Relaxed structures: amorphous Hf59Al24Ta17 oxide

A learned potential made each cell by melting and quenching, and DFT then relaxed it at 0 K.

A cell of the glass, with its volume free (Al8Hf20O67Ta6), relaxed in r2SCAN+rVV10:
101
Lattice="10.564 0 0 0 10.564 0 0 0 10.564" pbc="T T T"
O 5.649 4.165 0.258
O 5.501 9.133 0.319
O 1.501 5.484 0.453
O 1.836 8.436 0.514
O 3.339 0.123 0.562
Hf 9.722 1.872 0.628
O 5.699 1.393 0.681
Al 5.495 5.85 0.858
Al 6.628 10.42 0.852
O 8.287 8.97 0.981
O 7.823 3.065 1.075
Ta 1.719 3.671 1.089
Hf 0.492 7.06 1.178
Hf 3.758 8.526 1.152
O 3.478 2.95 1.377
O 1.161 1.716 1.505
O 10.245 3.69 1.655
Al 8.54 4.658 1.795
O 4.197 6.598 1.82
Hf 5.613 2.855 2.073
O 6.758 5.398 2.181
O 9.498 6.19 2.268
Hf 2.737 0.893 2.518
O 9.251 0.981 2.523
O 10.446 8.686 2.549
Ta 8.765 9.672 2.617
O 6.877 10.377 2.592
O 3.169 9.367 2.804
O 1.734 4.427 2.908
O 1.716 7.041 2.93
O 4.669 1.344 3.096
O 6.84 2.289 3.601
O 8.784 4.05 3.552
Al 0.068 4.066 3.555
O 4.827 4.225 3.619
O 1.238 0.113 3.656
Hf 3.174 5.936 3.742
Al 6.267 5.376 3.919
Al 5.982 0.572 4.074
O 2.55 2.131 4.121
O 8.182 8.547 4.083
Hf 1.452 8.764 4.102
Hf 9.181 6.667 4.218
O 5.078 6.598 4.326
O 5.332 9.467 4.368
Hf 8.657 2.026 4.474
O 0.031 2.67 4.622
O 0.085 5.397 4.883
O 7.53 5.98 4.955
O 7.389 0.329 5.248
O 9.812 0.318 5.231
Hf 4.045 2.968 5.225
O 3.025 7.702 5.158
O 10.34 8.08 5.24
O 2.58 4.861 5.344
Hf 1.203 1.203 5.444
Ta 5.254 8.112 5.531
O 5.268 1.459 5.707
O 1.918 9.831 5.944
Hf 8.729 9.39 6.017
O 2.675 2.279 6.514
O 8.237 2.491 6.485
O 4.965 4.224 6.55
Ta 1.084 5.233 6.586
O 6.789 8.401 6.612
O 4.42 9.381 6.814
Hf 6.682 1.146 7.122
O 0.244 3.693 7.229
O 1.568 7.02 7.214
Ta 2.718 8.6 7.162
O 4.457 7.012 7.363
O 0.42 1.339 7.49
Al 9.596 2.393 7.611
O 9.234 8.345 7.718
O 8.314 0.076 7.758
O 10.023 5.966 7.785
O 2.463 4.801 7.924
Hf 4.529 5.044 8.221
Al 0.183 7.597 8.198
Hf 1.915 2.76 8.294
O 1.097 9.125 8.287
O 6.932 5.044 8.463
O 5.627 0.037 8.593
O 6.209 2.471 8.657
Hf 5.411 8.459 8.712
O 2.723 0.913 8.788
Hf 8.38 6.423 8.886
O 3.797 3.221 9.146
O 3.406 8.807 9.077
O 8.935 2.736 9.239
O 7.339 8.081 9.303
Hf 8.831 9.573 9.497
Hf 4.505 1.389 9.646
Ta 7.274 3.619 9.777
O 5.11 6.574 9.833
O 10.05 7.568 9.93
Hf 1.758 10.137 9.893
O 0.843 2.939 10.012
O 10.429 0.084 10.301
O 7.968 0.58 10.458
O 8.377 5.249 10.528

A cell of the glass, with its volume free (Al8Hf20O67Ta6), relaxed in r2SCAN+rVV10:
101
Lattice="10.8261 0 0 0 10.8261 0 0 0 10.8261" pbc="T T T"
O 5.976 8.285 0.031
O 8.33 9.446 0.104
O 10.209 5.248 0.445
Al 9.053 7.871 0.591
Ta 1.577 8.84 0.642
Hf 5.82 4.571 0.652
Al 1.361 2.657 0.78
O 7.913 4.045 0.926
Hf 6.426 10.137 0.892
Hf 9.905 10.819 0.877
O 8.091 1.147 0.962
O 2.817 1.841 1.01
O 10.571 2.006 0.963
Ta 1.422 5.458 1.079
Hf 4.337 7.509 1.316
O 5.293 0.64 1.743
O 3.199 5.705 1.688
O 0.547 9.938 2.027
O 5.748 6.147 2.143
Hf 9.014 2.853 2.225
O 5.065 3.613 2.231
O 1.299 3.846 2.153
O 8.722 7.399 2.197
O 2.6 8.363 2.246
O 0.627 6.639 2.379
Hf 4.001 1.859 2.544
O 5.383 8.75 2.451
O 7.563 9.843 2.599
O 9.592 0.734 2.914
Hf 6.969 7.809 3.326
Al 7.9 0.5 3.422
O 7.502 2.275 3.415
O 9.947 4.146 3.389
O 2.606 0.657 3.512
Hf 4.575 5.098 3.69
Hf 9.802 6.238 3.718
Hf 0.627 0.142 3.833
O 7.799 5.857 3.81
O 3.174 3.601 4.032
Hf 1.753 7.568 4.11
O 3.363 6.512 4.237
Hf 1.207 3.716 4.354
O 0.471 1.949 4.535
O 4.867 1.327 4.552
O 10.515 7.946 4.55
O 0.823 5.692 4.716
O 5.818 6.653 4.937
O 1.804 9.55 4.881
O 5.852 4.144 5.003
O 7.541 8.508 5.086
O 7.643 0.58 5.176
Hf 3.526 10.742 5.219
Hf 6.399 2.228 5.398
O 10.281 10.335 5.394
Ta 7.368 5.364 5.642
O 4.772 9.36 5.717
O 9.32 5.671 5.768
Al 9.035 0.416 6.146
Al 0.23 8.883 6.192
O 1.494 7.544 6.276
O 7.827 3.574 6.364
Hf 6.102 8.125 6.399
O 1.031 3.944 6.536
Hf 0.339 5.989 6.766
O 2.825 0.597 6.9
O 9.734 1.854 7.017
O 6.994 6.228 7.244
O 5.953 1.773 7.305
O 10.078 7.815 7.445
Al 9.031 3.337 7.595
O 8.74 10.504 7.649
O 0.436 10.136 7.802
O 4.797 7.337 7.981
O 1.897 5.695 8.25
O 7.177 8.567 8.204
Al 10.44 0.816 8.27
O 3.7 3.051 8.32
O 2.606 8.883 8.292
Hf 1.863 3.593 8.378
O 9.846 4.76 8.352
Ta 2.256 10.663 8.575
O 1.093 1.706 8.739
Hf 9.075 8.946 8.737
Ta 5.057 1.799 8.969
Hf 3.104 7.118 9.042
O 8.436 2.974 9.275
Hf 6.316 7.038 9.284
O 3.882 0.417 9.415
O 9.564 0.542 9.759
O 6.499 0.582 9.805
O 6.931 5.185 9.803
Al 8.007 1.429 10.043
O 8.586 6.951 9.957
Ta 8.846 4.903 10.079
O 5.463 2.998 10.347
O 1.575 3.995 10.423
O 4.607 6.142 10.355
O 1.45 10.451 10.446
O 1.601 6.945 10.62
O 3.362 8.583 10.676
O 10.527 8.643 10.807

A cell of the glass, with its volume free (Al8Hf20O67Ta6), relaxed in r2SCAN+rVV10:
101
Lattice="10.5261 0 0 0 10.5261 0 0 0 10.5261" pbc="T T T"
O 4.97 2.769 0.101
O 0.1 2.923 0.053
O 6.116 7.976 0.166
Hf 1.607 6.383 0.276
Al 10.306 9.3 0.274
O 2.927 4.294 0.369
O 0.112 0.487 0.77
O 8.354 4.243 0.782
O 5.578 5.099 0.836
Al 9.469 5.573 0.891
O 1.112 8.223 0.923
O 5.66 0.564 1.025
O 7.804 1.591 0.971
Al 9.183 2.673 1.017
Hf 3.704 0.092 1.147
Ta 7.727 8.312 1.335
Hf 1.56 3.305 1.444
O 0.53 5.103 1.447
Al 4.575 3.721 1.612
Hf 4.689 6.813 1.612
O 8.522 6.716 1.737
O 3.81 8.722 1.827
O 9.452 9.194 1.954
O 3.292 2.396 2.204
O 2.684 6.432 2.19
O 10.303 2.474 2.51
O 2.091 10.484 2.513
O 5.874 2.946 2.646
O 7.051 9.517 2.649
O 6.252 7.288 2.74
Hf 10.429 0.236 2.803
Hf 6.659 0.986 2.862
Hf 2.055 8.336 2.89
O 4.346 4.842 3.098
O 4.694 0.39 3.218
O 1.781 4.006 3.609
O 8.683 0.776 3.658
Hf 3.146 1.34 3.967
O 9.628 4.703 4.047
O 1.124 6.804 4.09
O 0.579 9.28 4.143
O 7.097 4.983 4.28
Ta 2.774 5.613 4.282
O 3.484 7.611 4.297
Hf 6.814 8.269 4.409
O 1.036 1.31 4.482
Ta 0.002 3.173 4.486
Ta 5.746 3.776 4.463
O 6.675 1.962 4.739
O 8.636 7.496 4.658
Al 8.579 5.706 5.029
O 6.758 10.123 5.174
O 4.259 2.336 5.293
Al 8.241 0.833 5.397
O 4.539 5.038 5.447
O 3.185 10.315 5.378
Hf 0.007 7.82 5.554
O 9.113 2.496 5.686
O 5.607 7.435 5.733
O 1.023 3.43 5.993
O 2.311 5.739 6.114
Hf 3.746 8.432 6.144
Hf 1.201 0.029 6.161
O 9.629 10.339 6.214
O 10.117 5.987 6.29
Hf 5.496 1.041 6.399
O 1.71 8.574 6.525
O 6.406 3.634 6.59
O 7.71 5.852 6.572
Hf 5.774 5.619 6.987
O 7.431 1.039 7.06
O 4.951 9.739 7.215
Hf 0.945 4.795 7.411
O 9.636 8.145 7.435
Hf 8.255 2.977 7.54
O 1.836 0.934 7.696
O 4.472 7.326 7.921
O 9.514 4.42 8.087
O 7.246 8.25 8.075
Hf 8.763 6.515 8.208
Hf 8.762 9.863 8.185
O 5.019 1.708 8.338
O 4.369 4.676 8.372
O 9.325 1.502 8.551
O 1.677 3.301 8.569
O 1.837 6.086 8.764
Al 3.567 6.143 8.85
Ta 5.566 8.812 8.942
O 6.988 5.732 8.977
Hf 3.532 2.915 9.148
O 0.112 9.874 9.095
O 6.817 10.367 9.222
O 7.191 3.097 9.343
Hf 0.698 1.337 9.362
O 10.016 6.351 9.93
O 4.223 9.788 9.858
Ta 6.334 1.499 10.028
O 8.662 8.811 10.187
Al 6.88 4.606 10.31
O 2.529 1.527 10.443
O 3.597 6.892 10.389

A cell of the glass, with its volume free (Al9Hf20O66Ta5), relaxed in r2SCAN+rVV10:
100
Lattice="10.8311 0 0 0 10.8311 0 0 0 10.8311" pbc="T T T"
O 3.276 7.726 0.025
O 1.304 4.15 0.087
Hf 9.395 8.055 0.122
O 7.916 9.462 0.102
O 1.923 9.769 0.193
O 9.427 5.871 0.498
O 9.531 0.972 0.61
O 0.543 7.348 0.849
O 3.714 2.572 0.87
Hf 8.177 2.455 1.028
O 5.651 8.427 1.064
Hf 3.995 9.33 1.096
O 4.263 5.475 1.248
Hf 0.335 10.744 1.177
O 6.156 2.093 1.258
O 7.021 4.435 1.536
Hf 0.437 5.153 1.536
O 8.039 7.48 1.737
Al 7.143 9.072 1.659
O 9.903 9.303 1.828
O 9.495 3.953 2.08
Al 2.798 1.652 2.206
Hf 5.138 3.599 2.2
Ta 8.283 5.642 2.319
O 1.036 1.413 2.415
O 3.55 0.027 2.546
Al 3.637 6.347 2.774
O 1.825 6.3 2.885
O 3.713 8.154 2.941
O 1.343 9.589 2.928
O 6.91 10.307 2.859
O 8.594 1.806 3.044
Hf 0.084 8.09 3.047
O 0.986 3.97 3.07
O 10.101 6.156 3.133
O 3.469 2.811 3.29
Hf 10.472 2.505 3.615
Al 2.93 9.586 3.659
O 4.524 5.111 3.753
O 7.303 5.937 3.851
O 5.869 2.678 3.985
Hf 7.051 0.938 4.138
O 9.273 8.746 4.186
Hf 0.854 5.385 4.624
Ta 4.012 3.555 5.043
O 10.142 4.012 4.986
O 0.143 1.333 5.098
O 0.659 7.627 5.054
O 2.434 4.439 5.38
O 3.001 9.657 5.39
Al 7.234 5.892 5.567
O 5.813 10.819 5.627
O 8.344 0.62 5.725
O 3.524 1.882 5.836
Ta 9.538 8.27 5.9
O 8.895 6.463 6.048
O 7.558 4.269 6.128
Hf 4.093 0.222 6.606
O 4.974 4.095 6.622
O 0.396 5.607 6.584
O 10.814 9.504 6.733
Hf 10.211 0.787 6.819
O 6.282 6.699 6.773
O 2.736 6.842 6.816
Hf 1.874 8.559 6.753
O 8.02 8.867 6.776
Hf 9.513 4.535 6.875
Hf 7.121 10.777 7.347
O 7.051 2.121 7.596
O 9.896 2.696 7.561
Ta 6.423 3.768 7.794
O 2.84 9.929 7.91
Hf 1.697 5.728 8.113
O 5.315 0.545 8.161
O 0.824 1.039 8.239
O 8.881 0.118 8.342
Ta 6.923 7.474 8.375
O 1.804 3.676 8.454
O 7.86 4.896 8.493
O 6.333 9.181 8.533
O 10.5 4.988 8.803
O 1.229 7.621 8.808
O 3.483 1.867 9.085
O 8.665 7.19 9.23
Hf 0.161 2.828 9.337
O 3.365 5.53 9.412
Hf 2.318 0.339 9.458
O 5.382 3.504 9.489
O 5.873 6.628 9.654
Al 9.042 5.152 9.771
Hf 3.137 3.625 9.999
Hf 5.431 1.473 10.11
Al 8.772 10.8 10.113
O 7.392 1.168 10.196
O 10.37 9.67 10.191
O 9.196 3.403 10.312
Al 1.594 8.1 10.454
Al 4.409 6.419 10.552
O 4.23 10.792 10.614
O 1.171 1.486 10.657

A cell of the glass, with its volume free (Al8Hf20O67Ta6), relaxed in r2SCAN+rVV10:
101
Lattice="10.7383 0 0 0 10.7383 0 0 0 10.7383" pbc="T T T"
Al 3.055 8.605 0.203
O 8.388 4.589 0.437
Hf 5.838 7.539 0.365
O 10.461 8.251 0.459
Hf 10.295 1.007 0.632
O 0.175 5.513 0.744
O 5.142 5.569 0.712
Hf 9.177 6.564 0.756
Al 6.651 0.131 1.113
O 1.681 1.214 1.065
O 9.978 2.838 1.209
Al 1.816 5.923 1.288
O 3.866 2.237 1.417
O 2.659 4.415 1.427
O 8.055 1.121 1.536
O 6.314 3.312 1.463
O 6.84 9.146 1.457
O 2.247 9.557 1.53
O 7.398 6.846 1.638
O 4.286 7.982 1.576
Ta 3.19 0.588 2.139
Hf 4.563 4.186 2.115
O 5.276 0.376 2.245
Hf 8.218 3.114 2.191
O 10.356 10.442 2.202
Hf 0.56 8.551 2.37
O 2.032 7.039 2.675
O 9.916 6.995 2.675
Al 7.261 8.107 2.912
O 5.102 5.881 3.179
O 10.532 4.267 3.38
O 7.752 4.541 3.583
Hf 3.977 7.559 3.587
O 3.642 9.897 3.626
O 2.59 1.359 3.715
O 9.088 2.054 3.822
O 8.532 8.984 3.756
Al 5.417 10.491 3.902
O 5.855 8.71 4.029
Hf 9.498 0.034 4.052
O 4.528 3.659 4.141
Hf 9.401 5.81 4.238
O 0.517 9.253 4.249
O 7.531 6.864 4.519
O 7.163 0.06 4.717
Ta 10.669 2.993 4.737
O 0.358 1.037 4.884
Hf 6.169 5.167 4.88
O 4.933 1.097 5.016
Hf 2.089 10.284 5.011
O 2.983 8.294 5.248
O 1.744 3.382 5.259
Ta 3.476 2.553 5.375
O 10.704 6.658 5.41
O 4.737 6.488 5.452
Hf 7.545 8.835 5.632
O 6.697 3.282 5.739
O 9.579 4.105 5.787
O 9.422 9.902 6.011
Hf 6.601 1.331 6.207
O 2.718 0.97 6.338
Hf 10.704 8.161 6.642
O 1.493 9.46 6.801
O 7.168 5.586 6.921
Hf 4.055 7.715 6.86
O 8.688 7.67 6.851
O 8.524 1.769 6.961
O 4.147 3.211 6.954
O 6.074 8.134 7.125
Hf 8.075 3.799 7.271
O 7.311 10.258 7.38
O 4.018 9.685 7.721
O 0.35 0.885 7.79
O 5.466 1.052 7.83
Ta 9.379 0.242 7.931
O 3.411 6.4 8.067
Hf 2.219 0.107 8.166
Ta 7.524 7.079 8.288
O 0.754 7.141 8.37
O 10.02 9.209 8.45
Al 4.765 2.553 8.512
O 6.581 3.272 8.621
O 9.409 4.194 8.601
Ta 5.722 9.967 8.709
O 3.245 1.561 9.124
Al 2.057 6.116 9.055
O 6.331 6.124 9.455
O 8.943 6.788 9.491
O 7.004 8.587 9.455
O 1.641 4.492 9.59
Al 0.381 8.423 9.572
O 1.844 9.466 9.685
O 9.138 0.614 9.753
O 0.608 2.233 9.976
O 4.452 3.557 9.951
O 4.566 8.777 9.982
O 6.012 0.292 10.217
Hf 10.42 3.973 10.21
Hf 6.339 4.317 10.363
Hf 2.561 2.817 10.605
O 2.283 6.987 10.645

A cell of the glass, with its volume free (Al8Hf20O67Ta6), relaxed in r2SCAN+rVV10:
101
Lattice="10.6267 0 0 0 10.6267 0 0 0 10.6267" pbc="T T T"
O 5.969 8.771 0.034
O 7.147 0.439 0.144
O 4.189 1.934 0.171
O 0.744 2.581 0.249
O 0.552 5.143 0.34
Hf 2.799 5.873 0.414
O 6.993 5.453 0.534
Hf 8.545 9.63 0.564
O 9.449 0.852 0.841
Hf 9.103 5.489 0.937
Ta 7.773 2.116 1.046
O 8.419 7.596 1.019
O 9.186 3.481 1.097
O 1.868 0.457 1.438
O 4.348 10.144 1.367
O 4.469 5.03 1.478
O 2.812 7.635 1.496
Al 3.504 1.3 1.602
O 2.763 2.991 2.14
Hf 0.768 3.503 2.054
Al 6.329 5.088 2.112
O 6.996 3.454 2.386
O 2.001 5.349 2.352
O 7.73 9.595 2.446
O 6.549 1.22 2.492
O 10.174 4.983 2.833
O 7.916 5.988 2.795
Al 7.789 7.837 2.791
O 6 7.914 2.984
Hf 5.618 10.046 2.999
Ta 3.701 4.513 3.23
Al 1.994 7.073 3.198
O 3.592 0.769 3.347
O 0.317 2.032 3.327
Hf 1.615 0.081 3.386
O 5.522 5.333 3.655
O 4.812 3.013 3.843
O 1.697 8.76 3.778
O 3.317 6.335 4.116
O 9.031 7.708 4.149
Ta 6.789 2.434 4.156
Ta 9.346 5.729 4.344
O 10.411 10.281 4.254
O 8.374 1.571 4.498
O 0.602 6.706 4.467
O 4.487 9.126 4.575
Al 10.053 1.338 4.677
O 2.537 3.718 4.664
O 7.971 4.235 4.66
Hf 5.117 7.058 4.673
O 5.685 0.771 4.815
O 1.884 1.008 5.156
Hf 3.802 1.813 5.16
Hf 0.105 8.559 5.246
O 6.637 8.141 5.602
O 10.352 4.776 5.823
O 6.274 2.978 6.065
Al 7.03 4.713 6.07
O 5.533 5.613 6.158
O 8.251 6.283 6.177
O 10.387 1.452 6.43
Hf 1.644 4.202 6.388
O 9.066 9.555 6.428
Ta 4.865 9.433 6.477
O 3.65 0.235 6.635
O 4.205 7.694 6.653
O 1.278 9.212 6.852
O 2.822 2.611 6.963
Ta 7.858 8.136 7.05
O 2.726 5.556 7.136
Hf 1.625 0.632 7.186
O 6.612 9.796 7.209
Al 9.284 0.418 7.389
O 9.982 7.46 7.51
O 7.919 4.269 7.581
Hf 9.509 5.441 7.741
Hf 4.512 5.983 7.887
O 6.571 6.986 8.105
O 7.937 1.115 8.187
Hf 6.755 2.741 8.178
O 0.377 4.137 8.181
O 5.293 1.373 8.442
O 5.096 4.079 8.428
O 10.588 0.01 8.511
O 4.545 9.362 8.634
Hf 0.751 8.503 8.874
O 1.913 1.6 8.977
Hf 3.741 2.591 9.066
O 7.994 8.89 9.132
Hf 6.267 10.313 9.143
O 8.923 6.011 9.586
O 2.017 7.176 9.576
O 2.723 4.275 9.729
O 2.177 9.776 9.679
Al 1.004 3.895 9.768
O 4.541 6.73 9.914
Hf 6.877 7.107 10.067
O 7.099 2.923 10.178
Hf 0.714 0.581 10.423
Hf 3.773 8.759 10.535
O 10.459 9.186 10.594
